Relaxed structures: R-3m AgScO2(01-12) on P63mc BeO(11-20)

2 cells of AgScO2(01-12) on 2 of BeO(11-20), with [2-1-10] along [1-101]; the film is strained by +2.5% and −4.0% in the plane and +0.8% along its normal. The learned potential PET-MAD placed the film on the substrate, for up to three pairs of terminations. DFT then relaxed up to 6 Å on each side of the interface, with the rest of the substrate held and the rest of the film rigid, and the same atoms of each slab alone.

The interface (14 Ag, 48 Be, 76 O and 14 Sc atoms), relaxed in r2SCAN+rVV10:
152
Lattice="4.3662 4.657 0 -4.3662 4.657 0 0 0 48" pbc="T T F"
O 0.573 3.904 7.327
O -1.61 5.413 7.327
O 2.757 5.413 7.327
O 0.573 8.561 7.327
Be -0.107 0.61 7.508
Be -2.291 4.052 7.508
Be 2.075 4.052 7.508
Be -0.107 5.266 7.508
O 0.538 1.551 8.623
O -1.646 3.108 8.622
Be 0.002 3.09 8.591
O 2.72 3.108 8.622
Be -2.18 6.227 8.591
O 0.538 6.208 8.623
Be 2.186 6.227 8.591
Be 0.002 7.746 8.591
Be -0.005 0.772 9.996
Be -2.188 3.886 9.996
O 0.533 3.877 9.981
Be 2.179 3.886 9.996
O -1.651 5.438 9.98
Be -0.004 5.429 9.996
O 2.716 5.438 9.98
O 0.533 8.534 9.981
O 0.533 1.552 11.318
O -1.65 3.105 11.318
Be 0 3.105 11.318
O 2.716 3.105 11.318
Be -2.183 6.209 11.318
O 0.533 6.209 11.318
Be 2.183 6.209 11.318
Be 0 7.762 11.318
Be 0 0.776 12.662
Be -2.183 3.881 12.662
O 0.533 3.881 12.662
Be 2.183 3.881 12.662
O -1.65 5.433 12.662
Be 0 5.433 12.662
O 2.716 5.433 12.662
O 0.533 8.538 12.662
O 0.533 1.552 14.007
O -1.65 3.105 14.007
Be 0 3.105 14.007
O 2.716 3.105 14.007
Be -2.183 6.209 14.007
O 0.533 6.209 14.007
Be 2.183 6.209 14.007
Be 0 7.762 14.007
Be 0 0.776 15.351
Be -2.183 3.881 15.351
O 0.533 3.881 15.351
Be 2.183 3.881 15.351
O -1.65 5.433 15.351
Be 0 5.433 15.351
O 2.716 5.433 15.351
O 0.533 8.538 15.351
O 0.533 1.552 16.695
O -1.65 3.105 16.695
Be 0 3.105 16.695
O 2.716 3.105 16.695
Be -2.183 6.209 16.695
O 0.533 6.209 16.695
Be 2.183 6.209 16.695
Be 0 7.762 16.695
Be 0.005 0.772 18.04
Be -2.186 3.885 18.044
O 0.534 3.884 18.031
Be 2.187 3.877 18.037
O -1.649 5.433 18.044
Be -0.005 5.436 18.043
O 2.718 5.433 18.03
O 0.535 8.534 18.046
Be 0.002 3.098 19.347
Be 2.179 6.208 19.35
O 0.536 1.547 19.372
O -1.651 3.105 19.393
O 2.718 3.109 19.367
Be -2.178 6.214 19.4
O 0.534 6.206 19.39
Be -0.003 7.759 19.401
O 0.525 3.884 20.71
Be 2.189 3.865 20.75
O 2.726 5.437 20.71
Be 0.024 0.756 20.758
Be -2.192 3.924 20.754
O -1.645 5.43 20.753
Be -0.019 5.424 20.757
O 0.548 8.528 20.764
Be -0.07 2.935 21.799
Be 2.102 6.338 21.816
O 0.536 1.58 22.016
O 2.715 3.107 21.995
O -1.598 3.079 22.09
O 0.598 6.168 22.064
Be -2.225 6.282 22.106
Be -0.085 7.766 22.107
O -1.777 5.696 23.563
O 0.376 8.114 23.622
Sc -2.047 3.772 24.162
Sc 0.15 6.069 24.194
Ag 3.49 4.929 24.332
Ag 1.374 2.533 24.521
O -0.025 4.074 24.778
O 2.139 6.405 24.784
O -2.367 4.073 26.217
O -0.193 6.404 26.227
Sc -0.382 4.392 26.835
Sc 1.798 6.73 26.836
Ag 0.705 0.886 26.889
Ag 2.918 3.247 26.898
O -0.587 2.396 27.466
O 1.597 4.731 27.466
O -0.752 4.754 28.895
O 1.431 7.083 28.895
Sc -0.962 2.729 29.506
Sc 1.221 5.057 29.506
Ag -2.051 6.223 29.506
Ag 0.132 8.551 29.506
O 1.013 3.031 30.116
O 3.196 5.36 30.116
O -1.309 3.019 31.572
O 0.875 5.347 31.572
Sc 0.665 3.322 32.182
Ag -2.608 4.487 32.182
Sc 2.848 5.651 32.182
Ag -0.425 6.816 32.182
O 0.457 1.296 32.792
O 2.64 3.625 32.792
O 0.318 3.612 34.248
O 2.502 5.941 34.248
Sc 0.109 1.587 34.859
Sc 2.292 3.915 34.859
Ag -0.981 5.08 34.859
Ag 1.202 7.409 34.859
O -2.283 6.546 35.469
O -0.099 8.875 35.469
O -0.251 1.899 36.898
O 1.933 4.227 36.898
Sc 1.708 2.253 37.537
Ag -1.542 3.386 37.466
Sc 3.891 4.581 37.537
Ag 0.641 5.715 37.466
O -2.821 4.877 38.077
O -0.638 7.205 38.077
O 1.438 2.502 39.61
O 3.621 4.83 39.61
Ag 0.127 4.028 40.098
Sc -3.016 5.045 40.086
Ag 2.31 6.356 40.098
Sc -0.833 7.373 40.086
O -1.166 5.5 40.713
O 1.017 7.828 40.713

The strained slab of R-3m AgScO2(01-12) alone (14 Ag, 28 O and 14 Sc atoms), relaxed in r2SCAN+rVV10:
56
Lattice="4.3662 4.657 0 -4.3662 4.657 0 0 0 30.24" pbc="T T F"
O -1.83 5.777 6.595
O 0.353 8.105 6.595
Ag 1.252 2.588 7.232
Sc -2.161 3.899 7.211
Ag 3.436 4.917 7.232
Sc 0.022 6.228 7.211
O -0.063 4.111 7.69
O 2.121 6.44 7.69
O -2.358 4.071 9.221
O -0.175 6.399 9.221
Ag 0.726 0.901 9.83
Ag 2.91 3.23 9.831
Sc -0.338 4.366 9.764
Sc 1.846 6.694 9.764
O -0.563 2.391 10.403
O 1.62 4.719 10.403
O -0.72 4.735 11.835
O 1.463 7.064 11.835
Sc -0.93 2.71 12.446
Sc 1.254 5.038 12.446
Ag -2.019 6.204 12.446
Ag 0.164 8.532 12.446
O 1.045 3.013 13.056
O 3.228 5.341 13.056
O -1.276 3 14.512
O 0.907 5.328 14.512
Sc 0.697 3.303 15.122
Ag -2.575 4.468 15.122
Sc 2.88 5.632 15.122
Ag -0.392 6.797 15.122
O 0.489 1.277 15.732
O 2.672 3.606 15.732
O 0.351 3.593 17.188
O 2.534 5.922 17.188
Sc 0.141 1.568 17.799
Sc 2.324 3.896 17.799
Ag -0.948 5.061 17.799
Ag 1.235 7.39 17.799
O -2.25 6.527 18.409
O -0.067 8.856 18.409
O -0.218 1.88 19.838
O 1.965 4.208 19.838
Ag -1.51 3.367 20.405
Ag 0.673 5.696 20.405
Sc 1.74 2.234 20.477
Sc 3.923 4.562 20.477
O -2.789 4.858 21.016
O -0.606 7.186 21.016
O 1.47 2.483 22.55
O 3.653 4.811 22.55
Ag 0.159 4.009 23.038
Sc -2.983 5.026 23.025
Ag 2.342 6.337 23.038
Sc -0.8 7.354 23.025
O -1.133 5.481 23.653
O 1.05 7.809 23.653
